Relaxed structures: KTa0.25Sb0.75O3/KTaO3 on KTa0.25Sb0.75O3(001)

Each layer is strained to the substrate's lattice, and an alloy is one ordered cell. In a superlattice, the layers' middles were held while the interfaces relaxed.

Bulk KTaO3, strained in its (001) plane, started from a⁻a⁻c⁻ tilts (KTaO3), relaxed in r2SCAN:
{"group": "P4/mmm", "cell": {"a": 3.971, "c": 3.997}, "sites": [["K", "1b", 0, 0, 0.5], ["O", "1d", 0.5, 0.5, 0.5], ["O", "2f", 0, 0.5, 0], ["Ta", "1c", 0.5, 0.5, 0]]}

A superlattice of the two layers (24 K, 72 O, 8 Sb and 16 Ta atoms), relaxed in r2SCAN:
120
Lattice="5.616 0 0 0 5.616 0 0 0 47.7881" pbc="T T T"
Ta 2.808 2.808 -0.005
O 0 0 1.987
K 2.808 0 1.99
K 0 2.808 1.99
O 2.808 2.808 1.987
Sb 0 0 3.966
O 1.404 1.404 3.963
O 4.211 1.404 3.962
Sb 2.808 2.808 3.969
O 1.404 4.212 3.963
O 4.212 4.211 3.962
O 0 0 5.945
K 2.808 0 5.937
K 0 2.808 5.937
O 2.808 2.808 5.944
Ta 0 0 7.931
O 1.405 1.404 7.931
O 4.212 1.405 7.931
Sb 2.808 2.808 7.931
O 1.404 4.211 7.931
O 4.212 4.212 7.931
O 0 0 9.917
K 2.808 0 9.924
K 0 2.808 9.924
O 2.808 2.808 9.918
Sb 0 0 11.896
O 1.404 1.405 11.896
O 4.211 1.404 11.896
Sb 2.808 2.808 11.896
O 1.405 4.212 11.896
O 4.212 4.211 11.896
O 0 0 13.875
K 2.808 0 13.868
K 0 2.808 13.868
O 2.808 2.808 13.875
Ta 0 0 15.864
O 1.405 1.405 15.863
O 4.212 1.405 15.863
Sb 2.808 2.808 15.862
O 1.405 4.211 15.863
O 4.212 4.211 15.863
O 0.001 0 17.85
K 2.808 0 17.858
K 0.001 2.808 17.858
O 2.808 2.808 17.851
Sb 0.001 0 19.832
O 1.405 1.405 19.835
O 4.212 1.405 19.835
Sb 2.809 2.808 19.829
O 1.405 4.212 19.835
O 4.213 4.212 19.835
O 0.001 0.001 21.812
K 2.809 0.001 21.809
K 0.001 2.809 21.81
O 2.809 2.809 21.812
Ta 0.001 0.001 23.807
O 1.405 1.405 23.814
O 4.213 1.405 23.814
Ta 2.809 2.809 23.806
O 1.405 4.213 23.814
O 4.213 4.213 23.814
O 0.001 0.001 25.801
K 2.809 0.001 25.801
K 0.001 2.809 25.801
O 2.809 2.809 25.8
Ta 0.001 0.001 27.801
O 1.405 1.404 27.802
O 4.213 1.405 27.801
Ta 2.809 2.809 27.801
O 1.405 4.212 27.802
O 4.213 4.213 27.801
O 0 0 29.801
K 2.808 0 29.8
K 0 2.808 29.8
O 2.809 2.808 29.8
Ta 0 0 31.801
O 1.404 1.404 31.8
O 4.212 1.404 31.802
Ta 2.808 2.808 31.801
O 1.404 4.212 31.8
O 4.212 4.212 31.802
O 0.001 0 33.8
K 2.808 0 33.8
K 0 2.808 33.8
O 2.807 2.808 33.8
Ta 0 0 35.798
O 1.404 1.404 35.799
O 4.212 1.404 35.797
Ta 2.808 2.808 35.798
O 1.404 4.212 35.799
O 4.212 4.212 35.797
K 2.808 0 37.796
O 5.615 0 37.796
K 0 2.808 37.796
O 2.809 2.808 37.796
Ta 0 0 39.795
O 1.404 1.404 39.794
O 4.212 1.404 39.795
Ta 2.808 2.808 39.795
O 1.404 4.212 39.794
O 4.212 4.212 39.795
O 0 0 41.793
K 2.808 0 41.793
K 0 2.808 41.793
O 2.808 2.808 41.793
Ta 0 0 43.791
O 1.404 1.404 43.791
O 4.212 1.404 43.79
Ta 2.808 2.808 43.792
O 1.404 4.212 43.79
O 4.212 4.212 43.79
O 0 0 45.79
K 2.808 0 45.789
K 0 2.808 45.789
O 2.808 2.808 45.79
Ta 0 0 47.782
O 1.404 1.404 47.774
O 4.212 1.404 47.774
O 1.404 4.212 47.774
O 4.212 4.212 47.774
